Relaxed structures: Os(0001) on MoC(10−10) (tungsten carbide structure)

The metal film is strained to fit the substrate, and the learned potential PET-MAD placed it. DFT then relaxed the substrate's upper half and the film's two nearest planes, with the rest of the film rigid.

The substrate's slab alone (44 C and 44 Mo atoms), relaxed in r2SCAN+rVV10:
88
Lattice="-8.7179 2.8149 0 -5.8119 -8.4446 0 0 0 27.6636" pbc="T T F"
C -14.525 -5.629 5.5
C -11.619 -5.629 5.5
C -8.713 -5.629 5.5
C -5.808 -5.629 5.5
C -11.619 -2.814 5.5
C -8.713 -2.814 5.5
C -5.808 -2.814 5.5
C -2.902 -2.814 5.5
C -8.713 0.001 5.5
C -5.808 0.001 5.5
C -2.902 0.001 5.5
Mo -10.166 -7.036 5.885
Mo -7.26 -7.036 5.885
Mo -13.072 -4.221 5.885
Mo -10.166 -4.221 5.885
Mo -7.26 -4.221 5.885
Mo -4.354 -4.221 5.885
Mo -10.166 -1.406 5.885
Mo -7.26 -1.406 5.885
Mo -4.354 -1.406 5.885
Mo -1.448 -1.406 5.885
Mo -7.26 1.409 5.885
Mo -11.624 -5.63 8.004
Mo -8.718 -5.63 8.004
Mo -5.812 -5.63 8.004
Mo -11.624 -2.815 8.004
Mo -8.718 -2.815 8.004
Mo -5.812 -2.815 8.004
Mo -2.906 -2.815 8.004
Mo -8.718 0 8.004
Mo -5.812 0 8.004
Mo -2.906 0 8.004
Mo 0 0 8.004
C -7.265 -7.037 8.832
C -13.077 -4.222 8.832
C -10.171 -4.222 8.832
C -7.265 -4.222 8.832
C -4.359 -4.222 8.832
C -10.171 -1.408 8.832
C -7.265 -1.408 8.832
C -4.359 -1.408 8.832
C -1.453 -1.408 8.832
C -7.265 1.407 8.832
C -4.359 1.407 8.832
Mo -13.077 -5.63 10.523
Mo -10.171 -5.63 10.523
Mo -7.265 -5.63 10.523
Mo -4.359 -5.63 10.523
Mo -10.171 -2.816 10.523
Mo -7.265 -2.815 10.523
Mo -4.359 -2.816 10.523
Mo -10.171 -0.001 10.523
Mo -7.265 -0.001 10.523
Mo -4.359 -0.001 10.523
Mo -1.453 -0.001 10.523
C -8.718 -7.038 11.348
C -5.812 -7.038 11.348
C -11.624 -4.223 11.348
C -8.718 -4.223 11.348
C -5.812 -4.223 11.348
C -2.906 -4.223 11.348
C -8.718 -1.408 11.348
C -5.812 -1.408 11.348
C -2.906 -1.408 11.348
C -8.718 1.407 11.348
C -5.812 1.407 11.348
Mo -11.624 -5.631 13.061
Mo -8.718 -5.631 13.061
Mo -5.812 -5.631 13.061
Mo -11.624 -2.816 13.061
Mo -8.718 -2.816 13.061
Mo -5.812 -2.816 13.061
Mo -2.906 -2.816 13.061
Mo -8.718 -0.001 13.061
Mo -5.812 -0.001 13.061
Mo -2.906 -0.001 13.061
Mo 0 -0.001 13.061
C -7.265 -7.039 13.656
C -13.077 -4.224 13.656
C -10.171 -4.224 13.656
C -7.265 -4.224 13.656
C -4.359 -4.224 13.656
C -10.171 -1.409 13.656
C -7.265 -1.409 13.656
C -4.359 -1.409 13.656
C -1.453 -1.409 13.656
C -7.265 1.406 13.656
C -4.359 1.406 13.656

The strained film alone (56 Os atoms), relaxed in r2SCAN+rVV10:
56
Lattice="-8.7179 2.8149 0 -5.8119 -8.4446 0 0 0 27.6636" pbc="T T F"
Os -9.326 -6.183 16.003
Os -6.628 -5.579 16.003
Os -3.93 -4.976 16.003
Os -13.685 -4.775 16.003
Os -10.987 -4.172 16.003
Os -8.289 -3.569 16.003
Os -5.59 -2.966 16.003
Os -2.892 -2.362 16.003
Os -9.949 -1.558 16.003
Os -7.251 -0.955 16.003
Os -4.552 -0.352 16.003
Os -1.854 0.251 16.003
Os -8.911 1.056 16.003
Os -6.213 1.659 16.003
Os -7.84 -6.633 18.092
Os -5.142 -6.03 18.092
Os -12.199 -5.226 18.092
Os -9.501 -4.622 18.092
Os -6.803 -4.019 18.092
Os -4.104 -3.416 18.092
Os -11.162 -2.612 18.092
Os -8.463 -2.009 18.092
Os -5.765 -1.405 18.092
Os -3.066 -0.802 18.092
Os -0.368 -0.199 18.092
Os -10.124 0.002 18.092
Os -7.425 0.605 18.092
Os -4.727 1.208 18.092
Os -9.331 -6.181 20.243
Os -6.632 -5.578 20.243
Os -3.934 -4.974 20.243
Os -13.69 -4.773 20.243
Os -10.991 -4.17 20.243
Os -8.293 -3.567 20.243
Os -5.594 -2.964 20.243
Os -2.896 -2.361 20.243
Os -9.953 -1.556 20.243
Os -7.255 -0.953 20.243
Os -4.556 -0.35 20.243
Os -1.858 0.253 20.243
Os -8.915 1.057 20.243
Os -6.217 1.661 20.243
Os -7.878 -6.65 22.398
Os -5.179 -6.047 22.398
Os -12.237 -5.242 22.398
Os -9.538 -4.639 22.398
Os -6.84 -4.036 22.398
Os -4.141 -3.433 22.398
Os -11.199 -2.629 22.398
Os -8.5 -2.025 22.398
Os -5.802 -1.422 22.398
Os -3.104 -0.819 22.398
Os -0.405 -0.216 22.398
Os -10.161 -0.015 22.398
Os -7.462 0.588 22.398
Os -4.764 1.192 22.398
